Relaxed point defects in InTe3Li5 (P-3m1)

Each is one defect in a periodic cell, named by the atoms that it adds and removes. Nearby atoms may have rearranged, and its site needn't be the most stable one. Unless it was free, the lattice is the bulk crystal's, which may come from another functional.

One Te vacancy (In14Li70Te41), relaxed in r2SCAN+rVV10:
125
Lattice="9.0974 7.8785 0 11.3717 -3.9393 0 2.2743 3.9393 -24.8632" pbc="T T T"
Li 11.361 1.31 -23.928
Li 13.643 5.25 -23.929
Li 18.187 5.249 -23.93
Li 4.539 5.252 -23.931
Li 9.088 5.252 -23.922
Li 11.365 9.189 -23.936
Li 15.913 9.187 -23.923
Te 9.088 2.624 -22.975
Te 13.641 2.623 -22.98
Te 6.813 6.561 -22.978
Te 11.371 6.563 -22.988
Te 15.919 6.563 -22.973
Te 20.464 6.562 -22.984
Te 13.637 10.498 -22.983
Li 13.642 -0.005 -22.026
Li 6.81 3.931 -22.022
Li 11.367 3.936 -22.03
Li 15.919 3.938 -22.02
Li 9.095 7.872 -22.036
Li 13.642 7.869 -22.019
Li 18.197 7.878 -22.018
Li 4.544 2.602 -20.159
Li 9.096 2.622 -20.156
Li 13.655 2.622 -20.162
Li 6.825 6.551 -20.159
Li 11.379 6.553 -20.17
Li 20.478 6.557 -20.163
Li 15.934 6.562 -20.15
Te 13.655 -0.011 -19.211
Te 6.804 3.914 -19.207
Te 11.377 3.936 -19.222
Te 15.938 3.94 -19.206
Te 9.109 7.861 -19.238
Te 13.647 7.85 -19.198
Te 18.218 7.885 -19.2
Li 6.823 1.276 -18.25
Li 11.408 1.327 -18.253
Li 9.08 5.231 -18.281
Li 4.543 5.261 -18.257
Li 18.237 5.256 -18.267
Li 11.371 9.172 -18.258
Li 13.656 5.215 -18.245
Li 9.142 0.009 -16.379
Li 13.659 -0.027 -16.394
Li 6.813 3.867 -16.39
Li 11.35 3.966 -16.406
Li 15.996 3.972 -16.387
Li 9.121 7.818 -16.424
Li 13.628 7.84 -16.37
Te 9.049 5.192 -15.491
Te 18.306 5.272 -15.466
Te 6.815 1.231 -15.425
Te 15.933 1.33 -15.422
Te 11.442 1.374 -15.416
Te 13.66 5.184 -15.398
Te 11.356 9.166 -15.436
In 13.726 2.576 -13.78
In 4.538 2.52 -13.58
In 6.908 6.595 -13.598
In 11.267 6.574 -13.608
In 15.98 6.553 -13.581
In 11.358 -1.258 -13.512
In 9.046 2.602 -13.469
In 13.581 6.125 -11.515
In 6.532 1.148 -11.284
In 11.58 9.014 -11.323
In 11.19 1.271 -11.15
In 9.032 5.227 -11.23
In 18.192 5.235 -11.228
In 13.535 3.173 -10.857
Te 6.813 6.584 -9.456
Te 11.294 -1.19 -9.407
Te 4.495 2.543 -9.409
Te 9.053 2.629 -9.363
Te 15.886 6.514 -9.365
Te 11.298 6.545 -9.344
Li 13.651 0.005 -8.648
Li 6.717 3.956 -8.573
Li 15.989 3.934 -8.517
Li 9.029 7.928 -8.506
Li 9.009 0.027 -8.439
Li 11.21 3.986 -8.433
Li 13.596 7.871 -8.41
Li 18.217 2.626 -6.667
Li 11.312 -1.259 -6.619
Li 4.535 2.593 -6.642
Li 9.043 2.621 -6.588
Li 11.341 6.608 -6.563
Li 15.871 6.581 -6.574
Li 13.611 2.646 -6.286
Te 13.623 0.027 -5.727
Te 6.795 3.948 -5.671
Te 11.347 3.947 -5.652
Te 15.893 3.93 -5.69
Te 9.07 7.919 -5.653
Te 4.518 0.006 -5.598
Te 9.044 0.005 -5.615
Li 2.245 1.339 -4.706
Li 6.786 1.336 -4.679
Li 11.317 1.295 -4.692
Li 15.928 1.294 -4.712
Li 9.048 5.28 -4.71
Li 13.628 5.286 -4.677
Li 18.172 5.259 -4.697
Li 13.63 0.014 -2.86
Li 4.529 0.008 -2.808
Li 9.065 0.002 -2.817
Li 6.807 3.942 -2.85
Li 11.354 3.941 -2.822
Li 15.899 3.935 -2.838
Li 9.079 7.892 -2.842
Te 9.072 -2.628 -1.883
Te 2.253 1.33 -1.889
Te 6.803 1.322 -1.868
Te 11.358 1.314 -1.888
Te 15.902 1.314 -1.894
Te 13.631 5.25 -1.877
Te 9.082 5.259 -1.896
Li 6.806 -1.31 -0.923
Li 11.353 -1.312 -0.93
Li 4.53 2.633 -0.926
Li 9.082 2.631 -0.933
Li 13.634 2.623 -0.924
Li 18.179 2.625 -0.934
Li 11.353 6.573 -0.935
